Relaxed crystal structures

Sn5Te4 (P-43m), relaxed in r2SCAN+rVV10:
{"group": "P-43m", "cell": {"a": 6.72}, "sites": [["Sn", "1a", 0, 0, 0], ["Sn", "4e", 0.2768, 0.2768, 0.2768], ["Te", "4e", 0.726, 0.726, 0.726]]}

Sn5Te4 (R-3m), relaxed in r2SCAN+rVV10:
{"group": "R-3m", "cell": {"a": 4.612, "c": 50.6}, "sites": [["Sn", "3a", 0, 0, 0], ["Sn", "6c", 0, 0, 0.4039], ["Sn", "6c", 0, 0, 0.1581], ["Te", "6c", 0, 0, 0.2983], ["Te", "6c", 0, 0, 0.1034]]}

Sn5Te4 (P-3m1), relaxed in r2SCAN+rVV10:
{"group": "P-3m1", "cell": {"a": 4.395, "c": 16.567}, "sites": [["Sn", "1a", 0, 0, 0], ["Te", "2d", "1/3", "2/3", 0.1114], ["Sn", "2d", "2/3", "1/3", 0.2255], ["Te", "2c", 0, 0, 0.3332], ["Sn", "2d", "1/3", "2/3", 0.4556]]}

Sn5Te4 (P-31m), relaxed in r2SCAN+rVV10:
{"group": "P-31m", "cell": {"a": 7.69, "c": 10.823}, "sites": [["Sn", "1a", 0, 0, 0], ["Te", "2c", "1/3", "2/3", 0], ["Sn", "6k", 0.3191, 0, 0.1599], ["Te", "6k", 0.6655, 0, 0.3334], ["Sn", "1b", 0, 0, 0.5], ["Sn", "2d", "1/3", "2/3", 0.5]]}

Sn5Te4 (P4/nmm), relaxed in r2SCAN+rVV10:
{"group": "P4/nmm", "origin": 2, "cell": {"a": 4.454, "c": 113.486}, "sites": [["Sn", "2c", 0.25, 0.25, 0.014], ["Te", "2c", 0.25, 0.25, 0.0418], ["Sn", "2c", 0.25, 0.25, 0.0697], ["Te", "2c", 0.25, 0.25, 0.0976], ["Sn", "2c", 0.25, 0.25, 0.1255], ["Te", "2c", 0.25, 0.25, 0.1533], ["Sn", "2c", 0.25, 0.25, 0.1813], ["Te", "2c", 0.25, 0.25, 0.2091], ["Sn", "2c", 0.25, 0.25, 0.2372], ["Te", "2c", 0.25, 0.25, 0.2649], ["Sn", "2c", 0.25, 0.25, 0.293], ["Te", "2c", 0.25, 0.25, 0.3206], ["Sn", "2c", 0.25, 0.25, 0.3488], ["Te", "2c", 0.25, 0.25, 0.3762], ["Sn", "2c", 0.25, 0.25, 0.4047], ["Te", "2c", 0.25, 0.25, 0.4315], ["Sn", "2c", 0.25, 0.25, 0.4605], ["Sn", "2c", 0.25, 0.25, 0.4868], ["Sn", "2c", 0.25, 0.25, 0.5133], ["Sn", "2c", 0.25, 0.25, 0.5397], ["Sn", "2c", 0.25, 0.25, 0.5675], ["Te", "2c", 0.25, 0.25, 0.5953], ["Sn", "2c", 0.25, 0.25, 0.6235], ["Te", "2c", 0.25, 0.25, 0.6514], ["Sn", "2c", 0.25, 0.25, 0.6792], ["Te", "2c", 0.25, 0.25, 0.7073], ["Sn", "2c", 0.25, 0.25, 0.735], ["Te", "2c", 0.25, 0.25, 0.763], ["Sn", "2c", 0.25, 0.25, 0.7908], ["Te", "2c", 0.25, 0.25, 0.8188], ["Sn", "2c", 0.25, 0.25, 0.8466], ["Te", "2c", 0.25, 0.25, 0.8745], ["Sn", "2c", 0.25, 0.25, 0.9024], ["Te", "2c", 0.25, 0.25, 0.9303], ["Sn", "2c", 0.25, 0.25, 0.9582], ["Te", "2c", 0.25, 0.25, 0.9861]]}

Sn5Te4 (P-3m1), relaxed in r2SCAN+rVV10:
{"group": "P-3m1", "cell": {"a": 4.509, "c": 115.788}, "sites": [["Sn", "1a", 0, 0, 0], ["Te", "2d", "1/3", "2/3", 0.0157], ["Sn", "2d", "2/3", "1/3", 0.0313], ["Te", "2c", 0, 0, 0.047], ["Sn", "2d", "1/3", "2/3", 0.0627], ["Te", "2d", "2/3", "1/3", 0.0783], ["Sn", "2c", 0, 0, 0.094], ["Te", "2d", "1/3", "2/3", 0.1096], ["Sn", "2d", "2/3", "1/3", 0.1254], ["Te", "2c", 0, 0, 0.1409], ["Sn", "2d", "1/3", "2/3", 0.1567], ["Te", "2d", "2/3", "1/3", 0.1722], ["Sn", "2c", 0, 0, 0.188], ["Te", "2d", "1/3", "2/3", 0.2035], ["Sn", "2d", "2/3", "1/3", 0.2194], ["Te", "2c", 0, 0, 0.2348], ["Sn", "2d", "1/3", "2/3", 0.2507], ["Te", "2d", "2/3", "1/3", 0.2661], ["Sn", "2c", 0, 0, 0.2821], ["Te", "2d", "1/3", "2/3", 0.2975], ["Sn", "2d", "2/3", "1/3", 0.3134], ["Te", "2c", 0, 0, 0.3288], ["Sn", "2d", "1/3", "2/3", 0.3448], ["Te", "2d", "2/3", "1/3", 0.3601], ["Sn", "2c", 0, 0, 0.3761], ["Te", "2d", "1/3", "2/3", 0.3914], ["Sn", "2d", "2/3", "1/3", 0.4077], ["Te", "2c", 0, 0, 0.4222], ["Sn", "2c", 0, 0, 0.4463], ["Sn", "2d", "1/3", "2/3", 0.4547], ["Sn", "2d", "1/3", "2/3", 0.4792], ["Sn", "2c", 0, 0, 0.4878]]}

Sn5Te4 (P3m1), relaxed in r2SCAN+rVV10:
{"group": "P3m1", "cell": {"a": 4.495, "c": 132.19}, "sites": [["Sn", "1a", 0, 0, 0], ["Te", "1b", "1/3", "2/3", 0.0131], ["Sn", "1c", "2/3", "1/3", 0.0273], ["Te", "1a", 0, 0, 0.0405], ["Sn", "1b", "1/3", "2/3", 0.0549], ["Te", "1c", "2/3", "1/3", 0.068], ["Sn", "1a", 0, 0, 0.0825], ["Te", "1b", "1/3", "2/3", 0.0956], ["Sn", "1c", "2/3", "1/3", 0.1101], ["Te", "1a", 0, 0, 0.1232], ["Sn", "1b", "1/3", "2/3", 0.1377], ["Te", "1c", "2/3", "1/3", 0.1508], ["Sn", "1a", 0, 0, 0.1653], ["Te", "1b", "1/3", "2/3", 0.1784], ["Sn", "1c", "2/3", "1/3", 0.1929], ["Te", "1a", 0, 0, 0.206], ["Sn", "1b", "1/3", "2/3", 0.2205], ["Te", "1c", "2/3", "1/3", 0.2336], ["Sn", "1a", 0, 0, 0.2481], ["Te", "1b", "1/3", "2/3", 0.2612], ["Sn", "1c", "2/3", "1/3", 0.2757], ["Te", "1a", 0, 0, 0.2888], ["Sn", "1b", "1/3", "2/3", 0.3033], ["Te", "1c", "2/3", "1/3", 0.3164], ["Sn", "1a", 0, 0, 0.331], ["Te", "1b", "1/3", "2/3", 0.344], ["Sn", "1c", "2/3", "1/3", 0.3586], ["Te", "1a", 0, 0, 0.3716], ["Sn", "1b", "1/3", "2/3", 0.3862], ["Te", "1c", "2/3", "1/3", 0.3992], ["Sn", "1a", 0, 0, 0.4138], ["Te", "1b", "1/3", "2/3", 0.4268], ["Sn", "1c", "2/3", "1/3", 0.4414], ["Te", "1a", 0, 0, 0.4544], ["Sn", "1b", "1/3", "2/3", 0.469], ["Te", "1c", "2/3", "1/3", 0.482], ["Sn", "1a", 0, 0, 0.4966], ["Te", "1b", "1/3", "2/3", 0.5096], ["Sn", "1c", "2/3", "1/3", 0.5242], ["Te", "1a", 0, 0, 0.5373], ["Sn", "1b", "1/3", "2/3", 0.5518], ["Te", "1c", "2/3", "1/3", 0.5649], ["Sn", "1a", 0, 0, 0.5794], ["Te", "1b", "1/3", "2/3", 0.5925], ["Sn", "1c", "2/3", "1/3", 0.607], ["Te", "1a", 0, 0, 0.6201], ["Sn", "1b", "1/3", "2/3", 0.6346], ["Te", "1c", "2/3", "1/3", 0.6477], ["Sn", "1a", 0, 0, 0.6622], ["Te", "1b", "1/3", "2/3", 0.6753], ["Sn", "1c", "2/3", "1/3", 0.6898], ["Te", "1a", 0, 0, 0.7029], ["Sn", "1b", "1/3", "2/3", 0.7175], ["Te", "1c", "2/3", "1/3", 0.7305], ["Sn", "1a", 0, 0, 0.7451], ["Te", "1b", "1/3", "2/3", 0.7581], ["Sn", "1c", "2/3", "1/3", 0.7727], ["Te", "1a", 0, 0, 0.7857], ["Sn", "1b", "1/3", "2/3", 0.8003], ["Te", "1c", "2/3", "1/3", 0.8133], ["Sn", "1a", 0, 0, 0.8279], ["Te", "1b", "1/3", "2/3", 0.8409], ["Sn", "1c", "2/3", "1/3", 0.8557], ["Te", "1a", 0, 0, 0.8681], ["Sn", "1a", 0, 0, 0.8894], ["Sn", "1b", "1/3", "2/3", 0.8968], ["Sn", "1b", "1/3", "2/3", 0.9183], ["Sn", "1a", 0, 0, 0.9259], ["Sn", "1a", 0, 0, 0.9474], ["Sn", "1b", "1/3", "2/3", 0.9551], ["Sn", "1b", "1/3", "2/3", 0.9764], ["Sn", "1c", "2/3", "1/3", 0.9855]]}

Sn5Te4 (P-3m1), relaxed in r2SCAN+rVV10:
{"group": "P-3m1", "cell": {"a": 4.474, "c": 48.67}, "sites": [["Sn", "1a", 0, 0, 0], ["Te", "2d", "1/3", "2/3", 0.0375], ["Sn", "2d", "2/3", "1/3", 0.0751], ["Te", "2c", 0, 0, 0.1126], ["Sn", "2d", "1/3", "2/3", 0.1502], ["Te", "2d", "2/3", "1/3", 0.1877], ["Sn", "2c", 0, 0, 0.2252], ["Te", "2d", "1/3", "2/3", 0.2627], ["Sn", "2d", "2/3", "1/3", 0.3002], ["Te", "2c", 0, 0, 0.3376], ["Sn", "2d", "1/3", "2/3", 0.375], ["Te", "2d", "2/3", "1/3", 0.4121], ["Sn", "2c", 0, 0, 0.4496], ["Sn", "2d", "1/3", "2/3", 0.4853]]}

Sn5Te4 (C2), relaxed in r2SCAN+rVV10:
{"group": "C2", "cell": {"a": 7.769, "b": 4.523, "c": 114.586, "beta": 91.47}, "sites": [["Sn", "2a", 0, 0, 0], ["Te", "4c", 0.672, 0.0348, 0.0159], ["Sn", "4c", 0.3441, 0, 0.0318], ["Te", "4c", 0.0159, 0.0348, 0.0477], ["Sn", "4c", 0.6882, 0.0001, 0.0635], ["Te", "4c", 0.3598, 0.0349, 0.0795], ["Sn", "4c", 0.0323, 0.0003, 0.0953], ["Te", "4c", 0.7038, 0.0351, 0.1112], ["Sn", "4c", 0.3764, 0.0005, 0.1271], ["Te", "4c", 0.0477, 0.0353, 0.143], ["Sn", "4c", 0.7205, 0.0008, 0.1589], ["Te", "4c", 0.3917, 0.0355, 0.1748], ["Sn", "4c", 0.0647, 0.0011, 0.1906], ["Te", "4c", 0.7357, 0.0358, 0.2066], ["Sn", "4c", 0.4088, 0.0015, 0.2224], ["Te", "4c", 0.0796, 0.0361, 0.2384], ["Sn", "4c", 0.7528, 0.0019, 0.2542], ["Te", "4c", 0.4236, 0.0364, 0.2701], ["Sn", "4c", 0.0969, 0.0024, 0.2859], ["Te", "4c", 0.7675, 0.0368, 0.3019], ["Sn", "4c", 0.4409, 0.0029, 0.3177], ["Te", "4c", 0.1114, 0.037, 0.3337], ["Sn", "4c", 0.7848, 0.0033, 0.3495], ["Te", "4c", 0.4553, 0.0369, 0.3654], ["Sn", "4c", 0.1287, 0.0028, 0.3812], ["Te", "4c", 0.7993, 0.0361, 0.3971], ["Sn", "4c", 0.4729, 0.0004, 0.4129], ["Te", "4c", 0.1435, 0.0333, 0.4286], ["Sn", "4c", 0.8185, -0.0096, 0.4442], ["Sn", "4c", 0.49, 0.0384, 0.4604], ["Sn", "4c", 0.1597, 0.0343, 0.471], ["Sn", "4c", 0.1655, 0.0708, 0.4956]]}

Sn5Te4 (Cm), relaxed in r2SCAN+rVV10:
{"group": "Cm", "cell": {"a": 7.86, "b": 4.488, "c": 131.733, "beta": 90.27}, "sites": [["Sn", "2a", 0, 0, 0], ["Te", "2a", 0.358, 0, 0.0133], ["Sn", "2a", 0.6712, 0, 0.0273], ["Te", "2a", 0.025, 0, 0.0407], ["Sn", "2a", 0.3377, 0, 0.0549], ["Te", "2a", 0.6907, 0, 0.0682], ["Sn", "2a", 0.003, 0, 0.0825], ["Te", "2a", 0.3559, 0, 0.0958], ["Sn", "2a", 0.6678, 0, 0.1101], ["Te", "2a", 0.0208, 0, 0.1234], ["Sn", "2a", 0.3326, 0, 0.1377], ["Te", "2a", 0.6857, 0, 0.1511], ["Sn", "2a", -0.0026, 0, 0.1654], ["Te", "2a", 0.3506, 0, 0.1787], ["Sn", "2a", 0.6622, 0, 0.193], ["Te", "2a", 0.0154, 0, 0.2063], ["Sn", "2a", 0.327, 0, 0.2206], ["Te", "2a", 0.6803, 0, 0.234], ["Sn", "2a", -0.0082, 0, 0.2483], ["Te", "2a", 0.3451, 0, 0.2616], ["Sn", "2a", 0.6566, 0, 0.2759], ["Te", "2a", 0.0099, 0, 0.2892], ["Sn", "2a", 0.3214, 0, 0.3035], ["Te", "2a", 0.6747, 0, 0.3169], ["Sn", "2a", -0.0138, 0, 0.3312], ["Te", "2a", 0.3396, 0, 0.3445], ["Sn", "2a", 0.6511, 0, 0.3588], ["Te", "2a", 0.0044, 0, 0.3721], ["Sn", "2a", 0.3159, 0, 0.3865], ["Te", "2a", 0.6692, 0, 0.3998], ["Sn", "2a", -0.0193, 0, 0.4141], ["Te", "2a", 0.334, 0, 0.4274], ["Sn", "2a", 0.6455, 0, 0.4417], ["Te", "2a", -0.0012, 0, 0.455], ["Sn", "2a", 0.3103, 0, 0.4694], ["Te", "2a", 0.6636, 0, 0.4827], ["Sn", "2a", -0.0249, 0, 0.497], ["Te", "2a", 0.3284, 0, 0.5103], ["Sn", "2a", 0.6399, 0, 0.5246], ["Te", "2a", -0.0068, 0, 0.5379], ["Sn", "2a", 0.3047, 0, 0.5523], ["Te", "2a", 0.658, 0, 0.5656], ["Sn", "2a", -0.0305, 0, 0.5799], ["Te", "2a", 0.3227, 0, 0.5932], ["Sn", "2a", 0.6343, 0, 0.6075], ["Te", "2a", -0.0125, 0, 0.6208], ["Sn", "2a", 0.299, 0, 0.6352], ["Te", "2a", 0.6523, 0, 0.6485], ["Sn", "2a", -0.0362, 0, 0.6628], ["Te", "2a", 0.317, 0, 0.6761], ["Sn", "2a", 0.6285, 0, 0.6905], ["Te", "2a", -0.0183, 0, 0.7038], ["Sn", "2a", 0.2932, 0, 0.7181], ["Te", "2a", 0.6463, 0, 0.7314], ["Sn", "2a", -0.0423, 0, 0.7457], ["Te", "2a", 0.3107, 0, 0.759], ["Sn", "2a", 0.6219, 0, 0.7734], ["Te", "2a", -0.0253, 0, 0.7866], ["Sn", "2a", 0.2853, 0, 0.8011], ["Te", "2a", 0.6379, 0, 0.8143], ["Sn", "2a", -0.0529, 0, 0.8287], ["Te", "2a", 0.2997, 0, 0.8418], ["Sn", "2a", 0.6062, 0, 0.8565], ["Te", "2a", -0.0486, 0, 0.8691], ["Sn", "2a", 0.0674, 0, 0.8893], ["Sn", "2a", 0.4007, 0, 0.8969], ["Sn", "2a", 0.3664, 0, 0.9183], ["Sn", "2a", 0.0351, 0, 0.9259], ["Sn", "2a", 0.0467, 0, 0.9475], ["Sn", "2a", 0.379, 0, 0.9551], ["Sn", "2a", 0.3602, 0, 0.9765], ["Sn", "2a", 0.6945, 0, 0.9855]]}

Sn5Te4 (I4/m), relaxed in r2SCAN+rVV10:
{"group": "I4/m", "cell": {"a": 9.584, "c": 6.196}, "sites": [["Sn", "2a", 0, 0, 0], ["Sn", "8h", 0.4061, 0.241, 0], ["Te", "8h", 0.0823, 0.31, 0]]}

Sn5Te4 (P4/nmm), relaxed in r2SCAN+rVV10:
{"group": "P4/nmm", "origin": 2, "cell": {"a": 4.435, "c": 57.115}, "sites": [["Sn", "2c", 0.25, 0.25, 0.0251], ["Sn", "2c", 0.25, 0.25, 0.138], ["Sn", "2c", 0.25, 0.25, 0.2495], ["Sn", "2c", 0.25, 0.25, 0.3609], ["Sn", "2c", 0.25, 0.25, 0.4722], ["Sn", "2c", 0.25, 0.25, 0.5836], ["Sn", "2c", 0.25, 0.25, 0.6951], ["Sn", "2c", 0.25, 0.25, 0.8067], ["Sn", "2c", 0.25, 0.25, 0.9191], ["Sn", "2c", 0.25, 0.25, 0.9725], ["Te", "2c", 0.25, 0.25, 0.085], ["Te", "2c", 0.25, 0.25, 0.1952], ["Te", "2c", 0.25, 0.25, 0.306], ["Te", "2c", 0.25, 0.25, 0.4169], ["Te", "2c", 0.25, 0.25, 0.5277], ["Te", "2c", 0.25, 0.25, 0.6384], ["Te", "2c", 0.25, 0.25, 0.7492], ["Te", "2c", 0.25, 0.25, 0.8604]]}
